Relaxed structures from a DFT study of a free-standing (010) film of 6 cation layers cut from monoclinic (P21/c) HfO2; bare

They can include metastable forms, forms that only their symmetry keeps from distorting, and reference structures, such as a clean host or a free molecule. Many lattices were held, and may come from another functional. Learned potentials proposed many of the starting structures, and made any amorphous part.

A film (12 Hf and 24 O atoms), relaxed in r2SCAN+rVV10:
36
Lattice="5.0868 0 0 0.8486 5.1799 0 0 0 28.7" pbc="T T F"
O 2.523 0.027 6.988
O 5.498 2.595 6.991
Hf 1.479 1.32 8.045
Hf 4.434 3.896 8.039
O 5.08 0.03 8.817
O 2.951 2.6 8.853
O 5.486 2.697 9.617
O 3.431 5.168 9.583
Hf 4.008 1.267 10.414
Hf 1.869 3.954 10.43
O 0.605 0.612 11.332
O 3.178 2.762 11.557
O 3.15 0.266 12.069
O 0.849 3.376 12.119
Hf 1.69 1.591 12.848
Hf 4.313 3.813 13.28
O 5.038 1.849 13.901
O 2.699 2.8 14.269
O 2.275 0.21 14.431
O 5.463 4.439 14.799
Hf 3.889 1.223 15.42
Hf 2.115 4.181 15.852
O 0.426 0.786 16.581
O 3.575 2.857 16.631
O 2.755 0.172 17.143
O 1.031 3.201 17.368
Hf 1.446 1.364 18.27
Hf 4.434 3.857 18.286
O 5.064 0.107 19.083
O 3.009 2.577 19.117
O 2.529 0.01 19.847
O 5.506 2.62 19.883
Hf 4.013 1.306 20.661
Hf 1.906 3.91 20.655
O 5.079 0.006 21.709
O 2.952 2.618 21.712
